Relaxed crystal structures

Cu3MoO3 (I4/mmm), relaxed in r2SCAN:
{"group": "I4/mmm", "cell": {"a": 3.702, "c": 26.284}, "sites": [["Cu", "2a", 0, 0, 0], ["Cu", "2b", 0, 0, 0.5], ["Cu", "8g", 0, 0.5, 0.0646], ["Mo", "4e", 0, 0, 0.1633], ["O", "4e", 0, 0, 0.2266], ["O", "8g", 0, 0.5, 0.1429]]}

Cu3MoO3 (P4mm), relaxed in r2SCAN:
{"group": "P4mm", "cell": {"a": 3.73, "c": 64.889}, "sites": [["Cu", "2c", 0.5, 0, 0], ["Cu", "1a", 0, 0, 0.028], ["Cu", "1b", 0.5, 0.5, 0.0273], ["Cu", "2c", 0.5, 0, 0.0532], ["Cu", "1a", 0, 0, 0.0791], ["Cu", "1b", 0.5, 0.5, 0.0791], ["Cu", "2c", 0.5, 0, 0.1048], ["Cu", "1a", 0, 0, 0.1305], ["Cu", "1b", 0.5, 0.5, 0.1305], ["Cu", "2c", 0.5, 0, 0.1562], ["Cu", "1a", 0, 0, 0.182], ["Cu", "1b", 0.5, 0.5, 0.182], ["Cu", "2c", 0.5, 0, 0.2077], ["Cu", "1a", 0, 0, 0.2335], ["Cu", "1b", 0.5, 0.5, 0.2335], ["Cu", "2c", 0.5, 0, 0.2592], ["Cu", "1a", 0, 0, 0.2849], ["Cu", "1b", 0.5, 0.5, 0.2849], ["Cu", "2c", 0.5, 0, 0.3105], ["Cu", "1a", 0, 0, 0.3365], ["Cu", "1b", 0.5, 0.5, 0.3364], ["Cu", "2c", 0.5, 0, 0.3619], ["O", "2c", 0.5, 0, 0.393], ["Mo", "1a", 0, 0, 0.401], ["O", "1a", 0, 0, 0.4269], ["O", "2c", 0.5, 0, 0.4607], ["Mo", "1a", 0, 0, 0.4666], ["O", "1a", 0, 0, 0.4926], ["O", "2c", 0.5, 0, 0.5249], ["Mo", "1a", 0, 0, 0.53], ["O", "1a", 0, 0, 0.5562], ["O", "2c", 0.5, 0, 0.5874], ["Mo", "1a", 0, 0, 0.5918], ["O", "1a", 0, 0, 0.6184], ["O", "2c", 0.5, 0, 0.6492], ["Mo", "1a", 0, 0, 0.6521], ["O", "1a", 0, 0, 0.6795], ["O", "2c", 0.5, 0, 0.7101], ["Mo", "1a", 0, 0, 0.7102], ["O", "1a", 0, 0, 0.7404], ["O", "2c", 0.5, 0, 0.7705], ["Mo", "1a", 0, 0, 0.768], ["O", "1a", 0, 0, 0.8015], ["O", "2c", 0.5, 0, 0.8324], ["Mo", "1a", 0, 0, 0.8281], ["O", "1a", 0, 0, 0.8634], ["O", "2c", 0.5, 0, 0.8948], ["Mo", "1a", 0, 0, 0.8897], ["O", "1a", 0, 0, 0.9268], ["O", "2c", 0.5, 0, 0.9588], ["Mo", "1a", 0, 0, 0.9529], ["O", "1a", 0, 0, 0.9902]]}

Cu3MoO3 (P21/m), relaxed in r2SCAN:
{"group": "P2_1/m", "cell": {"a": 3.788, "b": 3.679, "c": 62.545, "beta": 90.05}, "sites": [["Cu", "2e", 0.25, 0.25, 0], ["Cu", "2e", 0.7504, 0.25, 0.0267], ["Cu", "2e", 0.2504, 0.75, 0.0267], ["Cu", "2e", 0.2508, 0.25, 0.0535], ["Cu", "2e", 0.7508, 0.75, 0.0535], ["Cu", "2e", 0.7512, 0.25, 0.0802], ["Cu", "2e", 0.2512, 0.75, 0.0802], ["Cu", "2e", 0.2515, 0.25, 0.107], ["Cu", "2e", 0.7515, 0.75, 0.107], ["Cu", "2e", 0.7519, 0.25, 0.1336], ["Cu", "2e", 0.2519, 0.75, 0.1336], ["Cu", "2e", 0.2523, 0.25, 0.1606], ["Cu", "2e", 0.7523, 0.75, 0.1605], ["Cu", "2e", 0.7527, 0.25, 0.1874], ["Cu", "2e", 0.2527, 0.75, 0.1867], ["O", "2e", 0.7532, 0.25, 0.2198], ["O", "2e", 0.2531, 0.75, 0.2187], ["Mo", "2e", 0.2533, 0.25, 0.2279], ["O", "2e", 0.2538, 0.25, 0.2544], ["O", "2e", 0.755, 0.75, 0.2711], ["Mo", "2e", 0.7325, 0.75, 0.2978], ["O", "2e", 0.2667, 0.75, 0.302], ["O", "2e", 0.7825, 0.25, 0.3065], ["O", "2e", 0.7768, 0.75, 0.3371], ["O", "2e", 0.2975, 0.25, 0.3413], ["Mo", "2e", 0.8373, 0.25, 0.3458], ["O", "2e", 0.8112, 0.25, 0.3724], ["O", "2e", 0.3116, 0.75, 0.39], ["Mo", "2e", 0.3385, 0.75, 0.4166], ["O", "2e", 0.7983, 0.75, 0.4211], ["O", "2e", 0.2761, 0.25, 0.4252], ["O", "2e", 0.2867, 0.75, 0.456], ["O", "2e", 0.7645, 0.25, 0.4601], ["Mo", "2e", 0.2243, 0.25, 0.4646], ["O", "2e", 0.2509, 0.25, 0.4912]]}

Cu3MoO3 (Amm2), relaxed in r2SCAN:
{"group": "Amm2", "cell": {"a": 3.713, "b": 3.714, "c": 145.551}, "sites": [["Cu", "2a", 0, 0, 0], ["Cu", "2b", 0.5, 0.5, 0], ["Cu", "2b", 0.5, 0, 0.0114], ["Cu", "2a", 0, 0.5, 0.0115], ["Cu", "2a", 0, 0, 0.0231], ["Cu", "2b", 0.5, 0.5, 0.0231], ["Cu", "2b", 0.5, 0, 0.0346], ["Cu", "2a", 0, 0.5, 0.0347], ["Cu", "2a", 0, 0, 0.0462], ["Cu", "2b", 0.5, 0.5, 0.0462], ["Cu", "2b", 0.5, 0, 0.0578], ["Cu", "2a", 0, 0.5, 0.0578], ["Cu", "2a", 0, 0, 0.0694], ["Cu", "2b", 0.5, 0.5, 0.0694], ["Cu", "2b", 0.5, 0, 0.081], ["Cu", "2a", 0, 0.5, 0.0809], ["Cu", "2a", 0, 0, 0.0925], ["Cu", "2b", 0.5, 0.5, 0.0925], ["Cu", "2b", 0.5, 0, 0.104], ["Cu", "2a", 0, 0.5, 0.104], ["Cu", "2a", 0, 0, 0.1156], ["Cu", "2b", 0.5, 0.5, 0.1156], ["Cu", "2b", 0.5, 0, 0.1272], ["Cu", "2a", 0, 0.5, 0.1272], ["Cu", "2a", 0, 0, 0.1388], ["Cu", "2b", 0.5, 0.5, 0.1388], ["Cu", "2b", 0.5, 0, 0.1503], ["Cu", "2a", 0, 0.5, 0.1503], ["Cu", "2a", 0, 0, 0.162], ["Cu", "2b", 0.5, 0.5, 0.162], ["Cu", "2b", 0.5, 0, 0.1734], ["Cu", "2a", 0, 0.5, 0.1734], ["O", "2b", 0.5, 0, 0.1874], ["O", "2a", 0, 0.5, 0.1874], ["Mo", "2a", 0, 0, 0.191], ["O", "2a", 0, 0, 0.2025], ["O", "2b", 0.5, 0, 0.2179], ["O", "2a", 0, 0.5, 0.2179], ["Mo", "2a", 0, 0, 0.2206], ["O", "2a", 0, 0, 0.2322], ["O", "2b", 0.5, 0, 0.2467], ["O", "2a", 0, 0.5, 0.2467], ["Mo", "2a", 0, 0, 0.2492], ["O", "2a", 0, 0, 0.2608], ["O", "2b", 0.5, 0, 0.275], ["O", "2a", 0, 0.5, 0.275], ["Mo", "2a", 0, 0, 0.2773], ["O", "2a", 0, 0, 0.289], ["O", "2b", 0.5, 0, 0.3029], ["O", "2a", 0, 0.5, 0.3028], ["Mo", "2a", 0, 0, 0.3049], ["O", "2a", 0, 0, 0.3167], ["O", "2b", 0.5, 0, 0.3309], ["O", "2a", 0, 0.5, 0.3301], ["Mo", "2a", 0, 0, 0.3319], ["O", "2a", 0, 0, 0.3443], ["Cu", "2b", 0.5, 0, 0.3508], ["O", "2b", 0.5, 0.5, 0.3573], ["Mo", "2b", 0.5, 0.5, 0.3696], ["O", "2b", 0.5, 0, 0.3707], ["O", "2a", 0, 0.5, 0.3715], ["O", "2b", 0.5, 0.5, 0.3849], ["Mo", "2b", 0.5, 0.5, 0.3967], ["O", "2b", 0.5, 0, 0.3989], ["O", "2a", 0, 0.5, 0.3989], ["O", "2b", 0.5, 0.5, 0.4129], ["Mo", "2b", 0.5, 0.5, 0.4245], ["O", "2b", 0.5, 0, 0.4269], ["O", "2a", 0, 0.5, 0.4269], ["O", "2b", 0.5, 0.5, 0.4414], ["Mo", "2b", 0.5, 0.5, 0.453], ["O", "2b", 0.5, 0, 0.4557], ["O", "2a", 0, 0.5, 0.4557], ["O", "2b", 0.5, 0.5, 0.4709], ["Mo", "2b", 0.5, 0.5, 0.4824], ["O", "2b", 0.5, 0, 0.4861], ["O", "2a", 0, 0.5, 0.4861]]}

Cu3MoO3 (Cmmm), relaxed in r2SCAN:
{"group": "Cmmm", "cell": {"a": 126.433, "b": 3.741, "c": 3.745}, "sites": [["Cu", "2a", 0, 0, 0], ["Cu", "2c", 0.5, 0, 0.5], ["Cu", "4g", 0.0131, 0.5, 0], ["Cu", "4h", 0.0131, 0, 0.5], ["Cu", "4g", 0.0262, 0, 0], ["Cu", "4h", 0.0262, 0.5, 0.5], ["Cu", "4g", 0.0393, 0.5, 0], ["Cu", "4h", 0.0393, 0, 0.5], ["Cu", "4g", 0.0524, 0, 0], ["Cu", "4h", 0.0524, 0.5, 0.5], ["Cu", "4g", 0.0655, 0.5, 0], ["Cu", "4h", 0.0655, 0, 0.5], ["Cu", "4g", 0.0784, 0, 0], ["Cu", "4h", 0.0787, 0.5, 0.5], ["Cu", "4g", 0.0922, 0.5, 0], ["Cu", "4h", 0.0922, 0, 0.5], ["O", "4g", 0.0988, 0, 0], ["O", "4g", 0.1144, 0.5, 0], ["O", "4h", 0.1144, 0, 0.5], ["Mo", "4g", 0.1163, 0, 0], ["O", "4g", 0.1302, 0, 0], ["O", "4g", 0.146, 0.5, 0], ["O", "4h", 0.146, 0, 0.5], ["Mo", "4g", 0.1463, 0, 0], ["O", "4g", 0.1616, 0, 0], ["O", "4g", 0.1769, 0.5, 0], ["O", "4h", 0.1769, 0, 0.5], ["Mo", "4g", 0.1758, 0, 0], ["O", "4g", 0.193, 0, 0], ["Mo", "4g", 0.2066, 0, 0], ["O", "4g", 0.209, 0.5, 0], ["O", "4h", 0.2089, 0, 0.5], ["O", "4g", 0.2252, 0, 0], ["Mo", "4g", 0.2386, 0, 0], ["O", "4h", 0.2405, 0, 0.5], ["O", "4g", 0.2427, 0.5, 0]]}

Cu3MoO3 (C2/m), no spin, relaxed in r2SCAN:
{"group": "C2/m", "cell": {"a": 126.004, "b": 3.731, "c": 3.769, "beta": 89.95}, "sites": [["Cu", "2a", 0, 0, 0], ["Cu", "2d", 0, 0.5, 0.5], ["Cu", "4i", 0.0131, 0.5, -0.0004], ["Cu", "4i", 0.0131, 0, 0.4996], ["Cu", "4i", 0.0263, 0, -0.0007], ["Cu", "4i", 0.0262, 0.5, 0.4993], ["Cu", "4i", 0.0393, 0.5, -0.0011], ["Cu", "4i", 0.0393, 0, 0.4989], ["Cu", "4i", 0.0525, 0, -0.0014], ["Cu", "4i", 0.0524, 0.5, 0.4985], ["Cu", "4i", 0.0656, 0.5, -0.002], ["Cu", "4i", 0.0656, 0, 0.4983], ["Cu", "4i", 0.0785, 0, -0.002], ["Cu", "4i", 0.0788, 0.5, 0.4976], ["Cu", "4i", 0.0923, 0.5, -0.003], ["Cu", "4i", 0.0923, 0, 0.4973], ["O", "4i", 0.0989, 0, -0.004], ["O", "4i", 0.1143, 0.5, 0.0012], ["O", "4i", 0.1147, 0, 0.5007], ["Mo", "4i", 0.1163, 0, 0.0139], ["O", "4i", 0.1303, 0, -0.003], ["O", "4i", 0.1461, 0.5, 0.0191], ["O", "4i", 0.1462, 0, 0.5018], ["Mo", "4i", 0.1465, 0, -0.0282], ["O", "4i", 0.1616, 0, -0.0033], ["O", "4i", 0.1771, 0.5, -0.0278], ["O", "4i", 0.1769, 0, 0.4911], ["Mo", "4i", 0.1761, 0, 0.0243], ["O", "4i", 0.193, 0, -0.0037], ["Mo", "4i", 0.2067, 0, -0.0177], ["O", "4i", 0.2091, 0.5, -0.0015], ["O", "4i", 0.2087, 0, 0.4985], ["O", "4i", 0.2251, 0, 0.0001], ["Mo", "4i", 0.2386, 0, 0.0006], ["O", "4i", 0.2403, 0, 0.5003], ["O", "4i", 0.2428, 0.5, 0.0004]]}

Cu3MoO3 (Pmm2), relaxed in r2SCAN:
{"group": "Pmm2", "cell": {"a": 3.748, "b": 3.746, "c": 69.142}, "sites": [["Cu", "1a", 0, 0, -0.0001], ["Cu", "1d", 0.5, 0.5, 0], ["Cu", "1b", 0, 0.5, 0.0252], ["Cu", "1c", 0.5, 0, 0.0247], ["Cu", "1a", 0, 0, 0.0488], ["Cu", "1d", 0.5, 0.5, 0.0488], ["Cu", "1b", 0, 0.5, 0.0727], ["Cu", "1c", 0.5, 0, 0.0728], ["Cu", "1a", 0, 0, 0.0967], ["Cu", "1d", 0.5, 0.5, 0.0967], ["Cu", "1b", 0, 0.5, 0.1206], ["Cu", "1c", 0.5, 0, 0.1206], ["Cu", "1a", 0, 0, 0.1445], ["Cu", "1d", 0.5, 0.5, 0.1445], ["Cu", "1b", 0, 0.5, 0.1685], ["Cu", "1c", 0.5, 0, 0.1685], ["Cu", "1a", 0, 0, 0.1924], ["Cu", "1d", 0.5, 0.5, 0.1924], ["Cu", "1b", 0, 0.5, 0.2163], ["Cu", "1c", 0.5, 0, 0.2163], ["Cu", "1a", 0, 0, 0.2402], ["Cu", "1d", 0.5, 0.5, 0.2402], ["Cu", "1b", 0, 0.5, 0.2641], ["Cu", "1c", 0.5, 0, 0.2641], ["Cu", "1a", 0, 0, 0.2881], ["Cu", "1d", 0.5, 0.5, 0.288], ["Cu", "1b", 0, 0.5, 0.312], ["Cu", "1c", 0.5, 0, 0.312], ["Cu", "1a", 0, 0, 0.3356], ["Cu", "1d", 0.5, 0.5, 0.3361], ["Cu", "1b", 0, 0.5, 0.3605], ["Cu", "1c", 0.5, 0, 0.3605], ["O", "1a", 0, 0, 0.3759], ["Cu", "1d", 0.5, 0.5, 0.3839], ["O", "1b", 0, 0.5, 0.4043], ["O", "1c", 0.5, 0, 0.4043], ["Mo", "1a", 0, 0, 0.4096], ["O", "1a", 0, 0, 0.4343], ["Mo", "1a", 0, 0, 0.4679], ["O", "1b", 0, 0.5, 0.4639], ["O", "1c", 0.5, 0, 0.4639], ["O", "1a", 0, 0, 0.493], ["Mo", "1a", 0, 0, 0.5236], ["O", "1b", 0, 0.5, 0.5223], ["O", "1c", 0.5, 0, 0.5223], ["O", "1a", 0, 0, 0.5504], ["Mo", "1a", 0, 0, 0.5773], ["O", "1b", 0, 0.5, 0.5784], ["O", "1c", 0.5, 0, 0.5785], ["O", "1a", 0, 0, 0.6078], ["Mo", "1a", 0, 0, 0.6328], ["O", "1b", 0, 0.5, 0.6369], ["O", "1c", 0.5, 0, 0.6367], ["O", "1a", 0, 0, 0.6664], ["Mo", "1a", 0, 0, 0.691], ["O", "1c", 0.5, 0, 0.6944], ["O", "1b", 0, 0.5, 0.6984], ["O", "1a", 0, 0, 0.7251], ["O", "1d", 0.5, 0.5, 0.7292], ["Mo", "1b", 0, 0.5, 0.7326], ["O", "1b", 0, 0.5, 0.7571], ["O", "1a", 0, 0, 0.7868], ["O", "1d", 0.5, 0.5, 0.7869], ["Mo", "1b", 0, 0.5, 0.791], ["O", "1b", 0, 0.5, 0.8159], ["O", "1a", 0, 0, 0.8453], ["O", "1d", 0.5, 0.5, 0.8453], ["Mo", "1b", 0, 0.5, 0.8471], ["O", "1b", 0, 0.5, 0.8734], ["Mo", "1b", 0, 0.5, 0.901], ["O", "1a", 0, 0, 0.9016], ["O", "1d", 0.5, 0.5, 0.9016], ["O", "1b", 0, 0.5, 0.9307], ["Mo", "1b", 0, 0.5, 0.9561], ["O", "1a", 0, 0, 0.9596], ["O", "1d", 0.5, 0.5, 0.9596], ["O", "1b", 0, 0.5, 0.9882]]}

Cu3MoO3 (Pmma), relaxed in r2SCAN:
{"group": "Pmma", "cell": {"a": 3.745, "b": 3.748, "c": 63.764}, "sites": [["Cu", "2e", 0.25, 0, 0.013], ["Cu", "2f", 0.75, 0.5, 0.013], ["Cu", "2e", 0.75, 0, 0.0389], ["Cu", "2f", 0.25, 0.5, 0.039], ["Cu", "2e", 0.25, 0, 0.0649], ["Cu", "2f", 0.75, 0.5, 0.0649], ["Cu", "2e", 0.75, 0, 0.0908], ["Cu", "2f", 0.25, 0.5, 0.0909], ["Cu", "2e", 0.25, 0, 0.1168], ["Cu", "2f", 0.75, 0.5, 0.1167], ["Cu", "2e", 0.75, 0, 0.1426], ["Cu", "2f", 0.25, 0.5, 0.1431], ["Cu", "2e", 0.25, 0, 0.1693], ["Cu", "2f", 0.75, 0.5, 0.1681], ["Cu", "2f", 0.25, 0.5, 0.196], ["O", "2e", 0.25, 0, 0.1997], ["O", "2e", 0.75, 0, 0.2326], ["O", "2f", 0.25, 0.5, 0.2294], ["Mo", "2e", 0.25, 0, 0.2355], ["O", "2e", 0.25, 0, 0.2627], ["O", "2e", 0.75, 0, 0.2947], ["O", "2f", 0.25, 0.5, 0.2944], ["Mo", "2e", 0.25, 0, 0.2961], ["O", "2e", 0.25, 0, 0.325], ["Mo", "2e", 0.25, 0, 0.3543], ["O", "2e", 0.75, 0, 0.3555], ["O", "2f", 0.25, 0.5, 0.3554], ["O", "2e", 0.25, 0, 0.3873], ["Mo", "2e", 0.25, 0, 0.4144], ["O", "2e", 0.75, 0, 0.4188], ["O", "2f", 0.25, 0.5, 0.4185], ["O", "2e", 0.25, 0, 0.4508], ["Mo", "2e", 0.25, 0, 0.4775], ["O", "2f", 0.25, 0.5, 0.4811], ["O", "2e", 0.75, 0, 0.4855]]}

Cu3MoO3 (P-1), relaxed in r2SCAN:
{"group": "P-1", "cell": {"a": 3.756, "b": 3.773, "c": 62.716, "alpha": 90.02, "beta": 91.74, "gamma": 89.99}, "sites": [["Cu", "1a", 0, 0, 0], ["Cu", "1e", 0.5, 0.5, 0], ["Cu", "2i", 0.5132, 0.0001, 0.0262], ["Cu", "2i", 0.0132, 0.5002, 0.0262], ["Cu", "2i", 0.0265, 0.0003, 0.0523], ["Cu", "2i", 0.5265, 0.5003, 0.0523], ["Cu", "2i", 0.5397, 0.0005, 0.0784], ["Cu", "2i", 0.0397, 0.5004, 0.0784], ["Cu", "2i", 0.0531, 0.0007, 0.1046], ["Cu", "2i", 0.5528, 0.5005, 0.1045], ["Cu", "2i", 0.5665, 0.0004, 0.1308], ["Cu", "2i", 0.0659, 0.5011, 0.1307], ["Cu", "2i", 0.0799, 0.0016, 0.1566], ["Cu", "2i", 0.5791, 0.5003, 0.1571], ["Cu", "2i", 0.592, 0.0008, 0.1838], ["Cu", "2i", 0.0929, 0.4998, 0.1839], ["O", "2i", 0.0941, -0.007, 0.1986], ["O", "2i", 0.6166, -0.0133, 0.2295], ["O", "2i", 0.1063, 0.4999, 0.2297], ["Mo", "2i", 0.1499, 0.0356, 0.2322], ["O", "2i", 0.1278, -0.0042, 0.2607], ["O", "2i", 0.6415, 0.0074, 0.292], ["O", "2i", 0.1507, 0.4949, 0.292], ["Mo", "2i", 0.1169, -0.0349, 0.2921], ["O", "2i", 0.1567, -0.0066, 0.3233], ["O", "2i", 0.6692, -0.0237, 0.3543], ["O", "2i", 0.1584, 0.4898, 0.3541], ["Mo", "2i", 0.1985, 0.0241, 0.3518], ["O", "2i", 0.1859, -0.0083, 0.386], ["Mo", "2i", 0.1869, -0.027, 0.4136], ["O", "2i", 0.7055, -0.0036, 0.4181], ["O", "2i", 0.2048, 0.4962, 0.4176], ["O", "2i", 0.2237, -0.0006, 0.4501], ["Mo", "2i", 0.2386, 0.0007, 0.4773], ["O", "2i", 0.2404, 0.5001, 0.4806], ["O", "2i", 0.7427, 0.0002, 0.4855]]}

Cu3MoO3 (P21/m), relaxed in r2SCAN:
{"group": "P2_1/m", "cell": {"a": 3.798, "b": 3.722, "c": 62.178, "beta": 89.96}, "sites": [["Cu", "2e", 0.2499, 0.25, 0], ["Cu", "2e", 0.7496, 0.25, 0.0265], ["Cu", "2e", 0.2497, 0.75, 0.0265], ["Cu", "2e", 0.2493, 0.25, 0.0529], ["Cu", "2e", 0.7493, 0.75, 0.0529], ["Cu", "2e", 0.749, 0.25, 0.0793], ["Cu", "2e", 0.2489, 0.75, 0.0793], ["Cu", "2e", 0.2488, 0.25, 0.1059], ["Cu", "2e", 0.7485, 0.75, 0.1058], ["Cu", "2e", 0.7489, 0.25, 0.1324], ["Cu", "2e", 0.2478, 0.75, 0.1323], ["Cu", "2e", 0.249, 0.25, 0.1585], ["Cu", "2e", 0.7472, 0.75, 0.1589], ["Cu", "2e", 0.7461, 0.25, 0.1859], ["Cu", "2e", 0.2472, 0.75, 0.1861], ["O", "2e", 0.2363, 0.25, 0.2009], ["O", "2e", 0.7429, 0.25, 0.2326], ["O", "2e", 0.2243, 0.75, 0.2319], ["Mo", "2e", 0.2846, 0.25, 0.2348], ["O", "2e", 0.2386, 0.25, 0.2637], ["Mo", "2e", 0.2006, 0.25, 0.2952], ["O", "2e", 0.7389, 0.25, 0.2952], ["O", "2e", 0.257, 0.75, 0.2952], ["O", "2e", 0.2352, 0.25, 0.3268], ["Mo", "2e", 0.2701, 0.25, 0.3555], ["O", "2e", 0.7297, 0.25, 0.3575], ["O", "2e", 0.211, 0.75, 0.3587], ["O", "2e", 0.2314, 0.25, 0.3903], ["Mo", "2e", 0.206, 0.25, 0.418], ["O", "2e", 0.73, 0.25, 0.4205], ["O", "2e", 0.2308, 0.75, 0.4254], ["O", "2e", 0.2393, 0.25, 0.4548], ["O", "2e", 0.7437, 0.75, 0.4604], ["Mo", "2e", 0.2659, 0.75, 0.4645], ["O", "2e", 0.25, 0.75, 0.4912]]}

Cu3MoO3 (C2/m), relaxed in r2SCAN:
{"group": "C2/m", "cell": {"a": 3.72, "b": 77.687, "c": 3.731, "beta": 90.12}, "sites": [["Cu", "4i", 0.2468, 0, 0.2472], ["Cu", "8j", 0.2428, 0.4353, 0.2572], ["Cu", "8j", 0.2449, 0.0431, 0.2452], ["Cu", "8j", 0.2461, 0.4784, 0.2536], ["Cu", "8j", 0.2485, 0.4138, 0.7484], ["Mo", "4g", 0, 0.1285, 0], ["Mo", "4g", 0, 0.1788, 0], ["Mo", "4g", 0, 0.2312, 0], ["O", "4g", 0, 0.1052, 0], ["O", "4g", 0, 0.1567, 0], ["O", "4g", 0, 0.2094, 0], ["O", "4g", 0, 0.262, 0], ["O", "4g", 0, 0.3169, 0], ["O", "4g", 0, 0.3688, 0], ["O", "4h", 0, 0.1309, 0.5], ["O", "4h", 0, 0.1828, 0.5], ["O", "4h", 0, 0.2345, 0.5]]}

Cu3MoO3 (C2/m), no spin, relaxed in r2SCAN:
{"group": "C2/m", "cell": {"a": 3.722, "b": 130.088, "c": 3.728, "beta": 89.95}, "sites": [["Cu", "4i", 0.2508, 0, 0.2509], ["Cu", "8j", 0.751, 0.0129, 0.2488], ["Cu", "8j", 0.2511, 0.0257, 0.2512], ["Cu", "8j", 0.7517, 0.0386, 0.2482], ["Cu", "8j", 0.2529, 0.0515, 0.2532], ["Cu", "8j", 0.7548, 0.0643, 0.2452], ["Cu", "8j", 0.2571, 0.0773, 0.2571], ["Cu", "8j", 0.7479, 0.0901, 0.2526], ["O", "4g", 0, 0.1013, 0], ["Mo", "4g", 0, 0.1153, 0], ["O", "4h", 0, 0.1165, 0.5], ["O", "4g", 0, 0.3834, 0], ["O", "4g", 0, 0.1317, 0], ["Mo", "4g", 0, 0.1451, 0], ["O", "4h", 0, 0.1471, 0.5], ["O", "4g", 0, 0.3529, 0], ["O", "4g", 0, 0.1624, 0], ["Mo", "4g", 0, 0.1756, 0], ["O", "4h", 0, 0.1779, 0.5], ["O", "4g", 0, 0.322, 0], ["O", "4g", 0, 0.1937, 0], ["Mo", "4g", 0, 0.2067, 0], ["O", "4h", 0, 0.2094, 0.5], ["O", "4g", 0, 0.2905, 0], ["O", "4g", 0, 0.2257, 0], ["Mo", "4g", 0, 0.2387, 0], ["O", "4h", 0, 0.2408, 0.5], ["O", "4g", 0, 0.2573, 0]]}
